Relaxed structures from a DFT study of Ni on Al's site in AlN (P63mc)

They can include metastable forms and reference structures, such as a clean host or a free molecule. Learned potentials proposed many of the starting structures, and made any amorphous part.

A periodic cell (Al149N150Ni, net moment 3 μB), relaxed in DD-r2SCAN (23.6% exact exchange):
300
Lattice="15.468 0 0 -7.734 13.3956 0 0 0 14.8518" pbc="T T T"
Al 0.001 1.787 0
Al 3.092 1.787 0
Al 6.184 1.787 0
Al 9.272 1.79 0.004
Al 12.381 1.79 0.004
Al -1.547 4.467 0
Al 1.546 4.465 0
Al 4.639 4.465 0
Al 7.731 4.467 0
Al 10.826 4.465 0
Al -3.095 7.145 0
Al -0.002 7.143 0
Al 3.092 7.142 0
Al 6.186 7.143 0
Al 9.28 7.145 0
Al -4.642 9.824 0
Al -1.548 9.824 0
Al 1.546 9.815 0.004
Al 4.638 9.815 0.004
Al 7.732 9.824 -0.001
Al -6.187 12.503 0
Al -3.097 12.503 0
Al -0.008 12.508 0.004
Al 6.193 12.508 0.004
N -0.001 1.786 1.892
N 3.092 1.787 1.891
N 6.185 1.786 1.892
N 9.277 1.788 1.893
N 12.375 1.788 1.893
N -1.547 4.466 1.891
N 1.546 4.465 1.891
N 4.639 4.465 1.891
N 7.732 4.466 1.891
N 10.826 4.466 1.891
N -3.095 7.144 1.891
N -0.001 7.144 1.891
N 3.092 7.144 1.892
N 6.186 7.144 1.891
N 9.279 7.144 1.891
N -4.642 9.824 1.891
N -1.548 9.824 1.891
N 1.545 9.821 1.893
N 4.64 9.821 1.893
N 7.733 9.824 1.891
N -6.188 12.503 1.891
N -3.096 12.503 1.891
N -0.004 12.504 1.893
N 3.092 12.503 1.933
N 6.189 12.504 1.893
Al 1.546 0.893 2.476
Al 4.639 0.893 2.476
Al 7.732 0.894 2.478
Al 10.826 0.901 2.477
Al 13.921 0.894 2.478
Al -0.001 3.573 2.476
Al 3.092 3.572 2.476
Al 6.185 3.572 2.476
Al 9.279 3.574 2.476
Al 12.374 3.574 2.476
Al -1.548 6.252 2.476
Al 1.545 6.251 2.476
Al 4.639 6.251 2.476
Al 7.733 6.252 2.476
Al 10.826 6.252 2.475
Al -3.095 8.931 2.475
Al -0.003 8.929 2.476
Al 3.092 8.93 2.478
Al 6.187 8.929 2.476
Al 9.28 8.931 2.475
Al -4.642 11.61 2.476
Al -1.55 11.609 2.476
Al 1.538 11.606 2.477
Al 4.646 11.606 2.477
Al 7.735 11.609 2.476
N 1.546 0.893 4.367
N 4.639 0.893 4.367
N 7.732 0.893 4.368
N 10.826 0.896 4.369
N 13.92 0.894 4.368
N -0.001 3.573 4.367
N 3.092 3.572 4.367
N 6.186 3.572 4.367
N 9.279 3.573 4.367
N 12.373 3.573 4.367
N -1.548 6.252 4.367
N 1.545 6.251 4.367
N 4.639 6.251 4.367
N 7.733 6.252 4.367
N 10.826 6.252 4.366
N -3.095 8.93 4.366
N -0.002 8.93 4.367
N 3.092 8.93 4.368
N 6.187 8.93 4.367
N 9.28 8.93 4.366
N -4.642 11.61 4.367
N -1.549 11.609 4.367
N 1.543 11.608 4.369
N 4.642 11.608 4.369
N 7.734 11.61 4.367
Al 3.092 12.503 4.947
Al -0.001 1.787 4.951
Al 3.092 1.786 4.951
Al 6.185 1.787 4.951
Al 9.279 1.787 4.952
Al 12.374 1.787 4.952
Al -1.548 4.466 4.951
Al 1.545 4.465 4.951
Al 4.639 4.465 4.951
Al 7.732 4.466 4.951
Al 10.826 4.466 4.951
Al -3.095 7.145 4.951
Al -0.002 7.144 4.951
Al 3.092 7.144 4.951
Al 6.186 7.144 4.951
Al 9.28 7.145 4.951
Al -4.642 9.824 4.951
Al -1.549 9.823 4.951
Al 1.545 9.822 4.952
Al 4.64 9.823 4.952
Al 7.733 9.823 4.951
Al -6.188 12.503 4.951
Al -3.095 12.503 4.951
Al -0.003 12.503 4.952
Al 6.187 12.503 4.952
N -0.001 1.787 6.842
N 3.092 1.786 6.842
N 6.185 1.787 6.842
N 9.279 1.787 6.842
N 12.374 1.787 6.842
N -1.548 4.466 6.842
N 1.546 4.465 6.842
N 4.639 4.465 6.842
N 7.732 4.466 6.842
N 10.826 4.466 6.842
N -3.095 7.145 6.842
N -0.001 7.144 6.842
N 3.092 7.144 6.842
N 6.186 7.144 6.842
N 9.279 7.145 6.842
N -4.642 9.824 6.842
N -1.549 9.823 6.842
N 1.545 9.823 6.842
N 4.639 9.823 6.842
N 7.733 9.823 6.842
N -6.188 12.503 6.842
N -3.095 12.503 6.842
N -0.002 12.503 6.842
N 3.092 12.503 6.84
N 6.187 12.503 6.842
Al 1.546 0.893 7.426
Al 4.639 0.893 7.426
Al 7.732 0.894 7.425
Al 10.826 0.893 7.424
Al 13.921 0.894 7.425
Al -0.001 3.573 7.426
Al 3.092 3.572 7.426
Al 6.186 3.572 7.426
Al 9.279 3.573 7.426
Al 12.373 3.573 7.426
Al -1.548 6.252 7.426
Al 1.545 6.251 7.426
Al 4.639 6.251 7.426
Al 7.733 6.251 7.426
Al 10.826 6.252 7.426
Al -3.095 8.931 7.426
Al -0.002 8.93 7.426
Al 3.092 8.93 7.425
Al 6.186 8.93 7.426
Al 9.28 8.931 7.426
Al -4.642 11.61 7.426
Al -1.549 11.609 7.426
Al 1.545 11.61 7.424
Al 4.639 11.61 7.424
Al 7.733 11.609 7.426
N 1.546 0.893 9.317
N 4.639 0.893 9.317
N 7.732 0.894 9.315
N 10.826 0.894 9.315
N 13.921 0.894 9.315
N -0.001 3.572 9.317
N 3.092 3.572 9.317
N 6.186 3.572 9.317
N 9.279 3.573 9.316
N 12.373 3.573 9.316
N -1.548 6.252 9.317
N 1.545 6.251 9.317
N 4.639 6.251 9.317
N 7.733 6.252 9.317
N 10.826 6.252 9.317
N -3.095 8.931 9.317
N -0.002 8.93 9.316
N 3.092 8.93 9.315
N 6.187 8.93 9.316
N 9.28 8.931 9.317
N -4.642 11.61 9.317
N -1.549 11.609 9.316
N 1.545 11.609 9.315
N 4.639 11.609 9.315
N 7.733 11.609 9.316
Al -0.001 1.786 9.901
Al 3.092 1.786 9.901
Al 6.185 1.786 9.901
Al 9.278 1.787 9.898
Al 12.374 1.787 9.898
Al -1.548 4.466 9.901
Al 1.545 4.465 9.901
Al 4.639 4.465 9.901
Al 7.732 4.465 9.901
Al 10.826 4.465 9.901
Al -3.095 7.145 9.901
Al -0.001 7.144 9.901
Al 3.092 7.144 9.901
Al 6.186 7.144 9.901
Al 9.279 7.145 9.901
Al -4.642 9.824 9.901
Al -1.548 9.824 9.901
Al 1.545 9.823 9.898
Al 4.639 9.823 9.898
Al 7.733 9.824 9.901
Al -6.188 12.503 9.901
Al -3.095 12.503 9.901
Al -0.002 12.503 9.898
Al 3.092 12.503 9.897
Al 6.187 12.503 9.898
N -0.001 1.787 11.792
N 3.092 1.786 11.792
N 6.185 1.787 11.792
N 9.278 1.787 11.788
N 12.375 1.787 11.788
N -1.548 4.465 11.792
N 1.546 4.465 11.792
N 4.639 4.465 11.792
N 7.732 4.465 11.792
N 10.826 4.465 11.793
N -3.095 7.145 11.793
N -0.001 7.144 11.792
N 3.092 7.144 11.792
N 6.186 7.144 11.792
N 9.279 7.145 11.793
N -4.642 9.824 11.793
N -1.548 9.824 11.793
N 1.546 9.822 11.788
N 4.639 9.822 11.788
N 7.732 9.824 11.793
N -6.188 12.503 11.792
N -3.095 12.503 11.792
N -0.003 12.504 11.788
N 3.092 12.503 11.788
N 6.187 12.504 11.788
Al 1.546 0.893 12.376
Al 4.639 0.893 12.376
Al 7.732 0.893 12.375
Al 10.826 0.893 12.367
Al 13.92 0.893 12.375
Al -0.001 3.572 12.376
Al 3.092 3.572 12.376
Al 6.186 3.572 12.376
Al 9.279 3.572 12.376
Al 12.373 3.572 12.376
Al -1.548 6.251 12.376
Al 1.545 6.251 12.376
Al 4.639 6.251 12.376
Al 7.733 6.251 12.376
Al 10.826 6.251 12.377
Al -3.095 8.931 12.377
Al -0.001 8.931 12.376
Al 3.092 8.93 12.375
Al 6.185 8.931 12.376
Al 9.279 8.931 12.377
Al -4.642 11.61 12.376
Al -1.548 11.61 12.376
Al 1.545 11.61 12.367
Al 4.639 11.61 12.367
Al 7.732 11.61 12.376
N 1.546 0.894 14.268
N 4.638 0.894 14.268
N 7.73 0.895 14.267
N 10.826 0.933 14.254
N 13.923 0.895 14.267
N -0.001 3.573 14.268
N 3.092 3.572 14.268
N 6.185 3.573 14.268
N 9.277 3.575 14.268
N 12.375 3.575 14.268
N -1.548 6.252 14.267
N 1.545 6.251 14.268
N 4.639 6.251 14.268
N 7.733 6.252 14.267
N 10.826 6.251 14.268
N -3.095 8.931 14.268
N -0.002 8.927 14.268
N 3.092 8.927 14.267
N 6.187 8.927 14.268
N 9.279 8.931 14.268
N -4.642 11.61 14.267
N -1.551 11.61 14.268
N 1.511 11.59 14.254
N 4.673 11.59 14.254
N 7.736 11.61 14.268
Ni 3.092 12.503 14.849

A periodic cell (Al149N150Ni, charge -1, net moment 2 μB), relaxed in DD-r2SCAN (23.6% exact exchange):
300
Lattice="15.468 0 0 -7.734 13.3956 0 0 0 14.8518" pbc="T T T"
Al -0.001 1.788 0.001
Al 3.092 1.788 0.001
Al 6.186 1.787 0.002
Al 9.281 1.787 0.002
Al 12.374 1.788 0.001
Al 4.638 4.466 0.002
Al 7.733 4.466 0.002
Al 10.829 4.466 0.002
Al -0.001 7.145 0.009
Al 6.185 7.144 0.001
Al 9.282 7.144 0.001
Al -4.639 9.822 0.001
Al 4.638 9.822 0.001
Al 7.733 9.823 0.001
Al -6.187 12.503 0.001
Al -3.094 12.503 0.001
Al -0.001 12.502 0.002
Al 3.092 12.503 0.001
Al 6.186 12.503 0.001
N -0.001 1.783 1.89
N 3.092 1.785 1.89
N 6.186 1.787 1.892
N 9.28 1.787 1.892
N 12.374 1.785 1.89
N -1.546 4.457 1.876
N 1.545 4.457 1.876
N 4.638 4.465 1.892
N 7.733 4.465 1.892
N 10.828 4.466 1.892
N -3.099 7.148 1.879
N -0.001 7.148 1.898
N 3.097 7.147 1.879
N 6.188 7.145 1.89
N 9.279 7.145 1.89
N -4.643 9.824 1.891
N -1.556 9.831 1.874
N 1.555 9.83 1.874
N 4.641 9.824 1.891
N 7.733 9.823 1.892
N -6.188 12.502 1.891
N -3.097 12.505 1.889
N -0.001 12.503 1.892
N 3.095 12.505 1.889
N 6.187 12.502 1.891
Al 1.546 0.893 2.477
Al 4.638 0.894 2.478
Al 7.733 0.893 2.478
Al 10.829 0.894 2.478
Al 13.921 0.893 2.477
Al -0.001 3.575 2.476
Al 3.087 3.573 2.481
Al 6.184 3.574 2.479
Al 9.282 3.574 2.479
Al 12.38 3.574 2.481
Al -1.552 6.245 2.492
Al 1.551 6.245 2.491
Al 4.635 6.254 2.48
Al 7.733 6.253 2.478
Al 10.831 6.254 2.48
Al -3.089 8.928 2.476
Al -0.001 8.948 2.482
Al 3.088 8.928 2.476
Al 6.185 8.93 2.477
Al 9.281 8.93 2.477
Al -4.64 11.609 2.477
Al -1.55 11.608 2.48
Al 1.548 11.608 2.48
Al 4.639 11.609 2.477
Al 7.733 11.609 2.476
N -1.641 6.185 4.338
N 1.641 6.184 4.337
N -0.001 9.086 4.325
N 1.546 0.888 4.368
N 4.638 0.895 4.368
N 7.733 0.898 4.368
N 10.829 0.895 4.368
N 13.921 0.888 4.368
N -0.001 3.561 4.365
N 3.1 3.552 4.369
N 6.187 3.573 4.368
N 9.279 3.573 4.368
N 12.367 3.553 4.369
N 4.658 6.253 4.368
N 7.733 6.253 4.368
N 10.809 6.253 4.368
N -3.096 8.933 4.366
N 3.094 8.933 4.366
N 6.188 8.932 4.368
N 9.278 8.932 4.368
N -4.644 11.61 4.368
N -1.563 11.636 4.368
N 1.562 11.636 4.368
N 4.643 11.61 4.368
N 7.733 11.608 4.367
Al 4.634 4.467 4.948
Al 10.833 4.467 4.948
Al -3.089 7.134 4.948
Al 3.088 7.134 4.948
Ni 0 7.175 4.928
Al -1.545 9.84 4.95
Al 1.543 9.84 4.95
Al -0.001 12.502 4.947
Al -0.001 1.787 4.951
Al 3.092 1.783 4.953
Al 6.185 1.787 4.95
Al 9.282 1.787 4.95
Al 12.374 1.783 4.953
Al -1.548 4.468 4.951
Al 1.547 4.467 4.952
Al 7.733 4.467 4.95
Al 6.189 7.145 4.952
Al 9.278 7.145 4.952
Al -4.637 9.821 4.95
Al 4.636 9.821 4.95
Al 7.733 9.823 4.952
Al -6.189 12.501 4.952
Al -3.1 12.509 4.953
Al 3.098 12.51 4.953
Al 6.187 12.501 4.952
N -0.001 1.782 6.845
N 3.093 1.782 6.846
N 6.186 1.787 6.843
N 9.281 1.787 6.843
N 12.374 1.782 6.846
N -1.55 4.456 6.848
N 1.548 4.456 6.848
N 4.64 4.464 6.843
N 7.733 4.466 6.843
N 10.826 4.464 6.843
N -3.099 7.144 6.846
N 3.098 7.144 6.846
N 6.189 7.145 6.845
N 9.278 7.145 6.845
N -4.642 9.824 6.844
N -1.551 9.831 6.846
N 1.55 9.831 6.846
N 4.641 9.824 6.844
N 7.733 9.824 6.844
N -6.189 12.501 6.844
N -3.097 12.506 6.846
N -0.001 12.506 6.842
N 3.096 12.506 6.846
N 6.187 12.501 6.844
N -0.001 7.144 6.957
Al 1.546 0.893 7.426
Al 4.639 0.894 7.428
Al 7.733 0.893 7.424
Al 10.827 0.894 7.428
Al 13.921 0.893 7.426
Al -0.001 3.575 7.425
Al 3.091 3.572 7.425
Al 6.185 3.573 7.424
Al 9.281 3.573 7.424
Al 12.376 3.572 7.425
Al -1.538 6.253 7.421
Al 1.537 6.253 7.421
Al 4.637 6.252 7.424
Al 7.733 6.252 7.427
Al 10.83 6.252 7.424
Al -3.089 8.927 7.422
Al -0.001 8.923 7.424
Al 3.087 8.927 7.422
Al 6.185 8.93 7.426
Al 9.281 8.93 7.426
Al -4.641 11.608 7.426
Al -1.548 11.61 7.425
Al 1.546 11.61 7.425
Al 4.639 11.608 7.426
Al 7.733 11.609 7.427
N 1.546 0.891 9.319
N 4.641 0.894 9.319
N 7.733 0.895 9.317
N 10.826 0.894 9.319
N 13.92 0.891 9.319
N -0.001 3.569 9.32
N 3.096 3.568 9.319
N 6.188 3.572 9.317
N 9.279 3.572 9.317
N 12.37 3.568 9.319
N -1.561 6.243 9.328
N 1.56 6.243 9.328
N 4.644 6.25 9.318
N 7.733 6.251 9.319
N 10.823 6.25 9.318
N -3.095 8.931 9.318
N -0.001 8.946 9.329
N 3.094 8.931 9.318
N 6.187 8.931 9.318
N 9.279 8.931 9.318
N -4.642 11.61 9.318
N -1.549 11.615 9.319
N 1.548 11.615 9.319
N 4.641 11.61 9.318
N 7.733 11.609 9.319
Al -0.001 1.786 9.9
Al 3.093 1.786 9.901
Al 6.187 1.787 9.901
Al 9.28 1.787 9.901
Al 12.374 1.786 9.901
Al -1.549 4.465 9.899
Al 1.548 4.465 9.899
Al 4.64 4.465 9.899
Al 7.733 4.465 9.901
Al 10.827 4.465 9.899
Al -3.095 7.142 9.899
Al -0.001 7.144 9.87
Al 3.093 7.142 9.899
Al 6.187 7.144 9.9
Al 9.28 7.144 9.9
Al -4.64 9.823 9.899
Al -1.547 9.826 9.9
Al 1.545 9.826 9.9
Al 4.638 9.823 9.899
Al 7.733 9.823 9.901
Al -6.188 12.502 9.902
Al -3.094 12.503 9.901
Al -0.001 12.504 9.899
Al 3.093 12.503 9.901
Al 6.186 12.502 9.902
N -0.001 1.783 11.791
N 3.093 1.785 11.792
N 6.187 1.787 11.793
N 9.28 1.787 11.793
N 12.374 1.785 11.792
N -1.548 4.462 11.792
N 1.547 4.462 11.792
N 4.641 4.465 11.791
N 7.733 4.465 11.793
N 10.826 4.465 11.791
N -3.098 7.145 11.792
N -0.001 7.145 11.777
N 3.096 7.145 11.792
N 6.188 7.145 11.792
N 9.279 7.145 11.792
N -4.643 9.825 11.791
N -1.55 9.826 11.792
N 1.549 9.826 11.792
N 4.642 9.825 11.791
N 7.733 9.824 11.793
N -6.188 12.502 11.793
N -3.096 12.504 11.792
N -0.001 12.505 11.791
N 3.094 12.504 11.792
N 6.187 12.502 11.793
Al 1.546 0.893 12.377
Al 4.639 0.893 12.377
Al 7.733 0.893 12.378
Al 10.827 0.893 12.377
Al 13.921 0.893 12.377
Al -0.001 3.571 12.373
Al 3.093 3.572 12.375
Al 6.186 3.573 12.378
Al 9.281 3.573 12.378
Al 12.374 3.572 12.375
Al -1.544 6.253 12.367
Al 1.543 6.253 12.367
Al 4.639 6.251 12.375
Al 7.733 6.252 12.377
Al 10.827 6.251 12.375
Al -3.095 8.93 12.373
Al -0.001 8.927 12.367
Al 3.093 8.93 12.373
Al 6.186 8.93 12.376
Al 9.281 8.93 12.376
Al -4.641 11.609 12.376
Al -1.547 11.61 12.375
Al 1.546 11.61 12.375
Al 4.64 11.609 12.376
Al 7.733 11.609 12.377
N 1.546 0.892 14.267
N 4.64 0.894 14.267
N 7.733 0.894 14.269
N 10.827 0.894 14.267
N 13.92 0.892 14.267
N -0.001 3.569 14.26
N 3.095 3.571 14.264
N 6.187 3.573 14.269
N 9.28 3.573 14.269
N 12.372 3.571 14.264
N -1.546 6.252 14.259
N 1.544 6.252 14.259
N 4.641 6.25 14.265
N 7.733 6.251 14.267
N 10.826 6.25 14.264
N -3.097 8.931 14.26
N -0.001 8.93 14.259
N 3.095 8.931 14.26
N 6.187 8.93 14.267
N 9.28 8.93 14.267
N -4.641 11.61 14.267
N -1.547 11.613 14.263
N 1.546 11.613 14.263
N 4.64 11.61 14.267
N 7.733 11.609 14.268
Al -1.546 4.466 14.847
Al 1.544 4.466 14.847
Al -3.092 7.145 14.848
Al 3.091 7.145 14.848
Al -1.548 9.823 14.846
Al 1.547 9.823 14.846

A periodic cell (Al149N150Ni, charge -2, net moment 1 μB), relaxed in DD-r2SCAN (23.6% exact exchange):
300
Lattice="15.468 0 0 -7.734 13.3956 0 0 0 14.8518" pbc="T T T"
Al -0.006 1.783 0
Al 3.093 1.788 0.002
Al 6.192 1.783 0
Al -1.544 4.466 0.003
Al 1.547 4.465 0.002
Al 4.638 4.465 0.002
Al 7.73 4.466 0.003
Al -3.092 7.143 0
Al 0 7.141 0.003
Al 6.186 7.141 0.003
Al 9.278 7.143 0
Al 3.093 7.151 0
Al -4.641 9.826 0
Al -6.186 12.505 0.003
Al -3.097 12.505 0.003
Ni 3.093 12.503 0.08
N 0.002 1.788 1.895
N 3.093 1.788 1.895
N 6.184 1.788 1.895
N 9.273 1.796 1.9
N 12.381 1.796 1.9
N -1.542 4.469 1.897
N 1.548 4.464 1.895
N 4.638 4.464 1.895
N 7.728 4.469 1.897
N 10.827 4.468 1.893
N -3.094 7.144 1.894
N -0.002 7.138 1.897
N 3.093 7.141 1.895
N 6.187 7.138 1.897
N 9.28 7.144 1.894
N -4.641 9.824 1.894
N -1.55 9.822 1.893
N 1.541 9.812 1.9
N 4.645 9.812 1.9
N 7.735 9.822 1.893
N -6.182 12.505 1.897
N -3.1 12.505 1.897
N -0.013 12.504 1.9
N 6.199 12.504 1.9
N 3.093 12.503 2.138
Al 1.544 0.893 2.475
Al 4.642 0.893 2.475
Al 7.742 0.888 2.471
Al 10.827 0.884 2.468
Al 13.911 0.888 2.471
Al -0.001 3.571 2.475
Al 3.093 3.572 2.477
Al 6.187 3.571 2.475
Al 9.279 3.569 2.47
Al 12.374 3.569 2.47
Al 10.827 6.249 2.472
Al -1.547 6.251 2.477
Al 1.547 6.253 2.475
Al 4.639 6.253 2.475
Al 7.733 6.251 2.477
Al -3.092 8.932 2.472
Al 0.003 8.932 2.47
Al 3.093 8.941 2.471
Al 6.183 8.932 2.47
Al 9.278 8.932 2.472
Al -4.641 11.61 2.477
Al -1.545 11.612 2.47
Al 1.554 11.614 2.468
Al 4.632 11.614 2.468
Al 7.731 11.612 2.47
N 1.548 0.894 4.368
N 4.637 0.894 4.368
N 7.73 0.895 4.37
N 10.827 0.93 4.388
N 13.924 0.895 4.37
N 0.001 3.574 4.368
N 3.093 3.572 4.37
N 6.184 3.574 4.368
N 9.276 3.582 4.367
N 12.377 3.582 4.367
N 1.546 6.249 4.368
N 4.64 6.249 4.368
N -1.549 6.252 4.37
N 7.735 6.252 4.37
N 10.827 6.254 4.367
N -3.097 8.929 4.367
N -0.008 8.922 4.367
N 3.093 8.926 4.37
N 6.193 8.922 4.367
N 9.282 8.929 4.367
N -4.641 11.608 4.37
N -1.558 11.608 4.367
N 1.515 11.591 4.388
N 4.671 11.591 4.388
N 7.744 11.608 4.367
Al -0.002 1.785 4.947
Al 6.188 1.785 4.947
Al 9.28 1.792 4.947
Al 12.373 1.792 4.947
Al -1.547 4.467 4.949
Al 7.733 4.467 4.949
Al 10.827 4.465 4.946
Al -0.002 7.144 4.949
Al 3.093 7.146 4.947
Al 6.188 7.144 4.949
Al -1.548 9.823 4.946
Al 1.541 9.821 4.947
Al 4.645 9.821 4.947
Al 7.733 9.823 4.946
Al -6.187 12.502 4.949
Al -3.095 12.502 4.949
Al -0.005 12.5 4.947
Al 3.093 12.503 4.869
Al 6.191 12.5 4.947
Al 3.093 1.786 4.951
Al 1.546 4.465 4.951
Al 4.64 4.465 4.951
Al -3.095 7.145 4.95
Al 9.281 7.145 4.95
Al -4.641 9.823 4.95
N 0.004 1.789 6.839
N 3.093 1.787 6.843
N 6.181 1.789 6.839
N 9.274 1.792 6.839
N 12.38 1.792 6.839
N -1.545 4.467 6.841
N 1.547 4.465 6.843
N 4.639 4.465 6.843
N 7.731 4.467 6.841
N 10.827 4.468 6.839
N -3.095 7.145 6.843
N -0.002 7.142 6.841
N 3.093 7.139 6.839
N 6.187 7.142 6.841
N 9.281 7.145 6.843
N -4.641 9.823 6.843
N -1.55 9.822 6.839
N 1.544 9.815 6.839
N 4.642 9.815 6.839
N 7.736 9.822 6.839
N -6.185 12.503 6.841
N -3.097 12.503 6.841
N -0.009 12.505 6.839
N 3.093 12.503 6.802
N 6.195 12.505 6.839
Al 1.546 0.893 7.426
Al 4.64 0.893 7.426
Al 7.732 0.894 7.418
Al 10.827 0.885 7.399
Al 13.922 0.894 7.418
Al -0.001 3.572 7.426
Al 3.093 3.572 7.428
Al 6.187 3.572 7.426
Al 9.28 3.572 7.423
Al 12.373 3.572 7.423
Al -1.547 6.251 7.428
Al 1.546 6.252 7.426
Al 4.64 6.252 7.426
Al 7.733 6.251 7.428
Al 10.827 6.25 7.429
Al -3.093 8.931 7.429
Al -0.001 8.931 7.423
Al 3.093 8.929 7.418
Al 6.187 8.931 7.423
Al 9.279 8.931 7.429
Al -4.641 11.61 7.428
Al -1.547 11.609 7.423
Al 1.553 11.614 7.399
Al 4.633 11.614 7.399
Al 7.733 11.609 7.423
N 1.547 0.893 9.316
N 4.639 0.893 9.316
N 7.729 0.896 9.302
N 10.827 0.892 9.292
N 13.925 0.896 9.302
N 0 3.573 9.316
N 3.093 3.572 9.318
N 6.186 3.573 9.316
N 9.281 3.577 9.31
N 12.373 3.577 9.31
N -1.548 6.252 9.318
N 1.546 6.251 9.316
N 4.64 6.251 9.316
N 7.734 6.252 9.318
N 10.827 6.252 9.32
N -3.094 8.93 9.32
N -0.005 8.929 9.31
N 3.093 8.925 9.302
N 6.191 8.929 9.31
N 9.28 8.93 9.32
N -4.641 11.609 9.318
N -1.551 11.607 9.31
N 1.547 11.61 9.292
N 4.639 11.61 9.292
N 7.737 11.607 9.31
Al -0.004 1.784 9.903
Al 3.093 1.785 9.904
Al 6.19 1.784 9.903
Al 9.282 1.782 9.891
Al 12.372 1.782 9.891
Al -1.55 4.463 9.905
Al 1.545 4.466 9.904
Al 4.641 4.466 9.904
Al 7.736 4.463 9.905
Al 10.827 4.461 9.907
Al -3.094 7.144 9.907
Al 0 7.148 9.905
Al 3.093 7.148 9.903
Al 6.186 7.148 9.905
Al 9.28 7.144 9.907
Al -4.641 9.824 9.907
Al -1.544 9.826 9.907
Al 1.549 9.827 9.891
Al 4.637 9.827 9.891
Al 7.73 9.826 9.907
Al -6.191 12.501 9.905
Al -3.091 12.501 9.905
Al 0.004 12.503 9.891
Al 3.093 12.503 9.901
Al 6.182 12.503 9.891
N 0.003 1.788 11.79
N 3.093 1.786 11.793
N 6.183 1.788 11.79
N 9.27 1.789 11.764
N 12.384 1.789 11.764
N -1.547 4.466 11.792
N 1.546 4.465 11.793
N 4.639 4.465 11.793
N 7.733 4.466 11.792
N 10.827 4.462 11.796
N -3.094 7.145 11.796
N -0.001 7.143 11.792
N 3.093 7.14 11.79
N 6.187 7.143 11.792
N 9.28 7.145 11.796
N -4.641 9.823 11.796
N -1.545 9.825 11.796
N 1.549 9.813 11.764
N 4.637 9.813 11.764
N 7.731 9.825 11.796
N -6.187 12.503 11.792
N -3.095 12.503 11.792
N -0.009 12.51 11.764
N 3.093 12.503 11.778
N 6.194 12.51 11.764
Al 1.544 0.892 12.38
Al 4.642 0.892 12.38
Al 7.741 0.889 12.375
Al 10.827 0.895 12.398
Al 13.913 0.889 12.375
Al -0.003 3.57 12.38
Al 3.093 3.572 12.379
Al 6.189 3.57 12.38
Al 9.28 3.558 12.389
Al 12.374 3.558 12.389
Al 10.827 6.246 12.384
Al -1.545 6.25 12.382
Al 1.547 6.254 12.38
Al 4.639 6.254 12.38
Al 7.731 6.25 12.382
Al -3.09 8.933 12.384
Al 0.012 8.938 12.389
Al 3.093 8.939 12.375
Al 6.174 8.938 12.389
Al 9.276 8.933 12.384
Al -4.641 11.612 12.382
Al -1.535 11.617 12.389
Al 1.544 11.609 12.398
Al 4.642 11.609 12.398
Al 7.721 11.617 12.389
N 10.827 1.07 14.206
N 1.393 11.521 14.206
N 4.793 11.521 14.206
N 1.551 0.898 14.271
N 4.635 0.898 14.271
N 7.72 0.901 14.261
N 13.933 0.901 14.261
N 0.006 3.574 14.271
N 3.093 3.572 14.269
N 6.18 3.574 14.271
N 9.259 3.592 14.274
N 12.394 3.592 14.274
N 1.548 6.245 14.271
N 4.638 6.245 14.271
N -1.545 6.25 14.271
N 7.731 6.25 14.271
N 10.827 6.251 14.272
N -3.094 8.93 14.272
N -0.007 8.903 14.274
N 3.093 8.916 14.261
N 6.193 8.903 14.274
N 9.28 8.93 14.272
N -4.641 11.612 14.271
N -1.575 11.618 14.274
N 7.761 11.618 14.274
Al 9.296 1.767 14.849
Al 12.357 1.767 14.849
Al 10.827 4.45 14.847
Al -1.534 9.831 14.847
Al 1.555 9.847 14.849
Al 4.631 9.847 14.849
Al 7.72 9.831 14.847
Al 0.024 12.498 14.849
Al 6.162 12.498 14.849
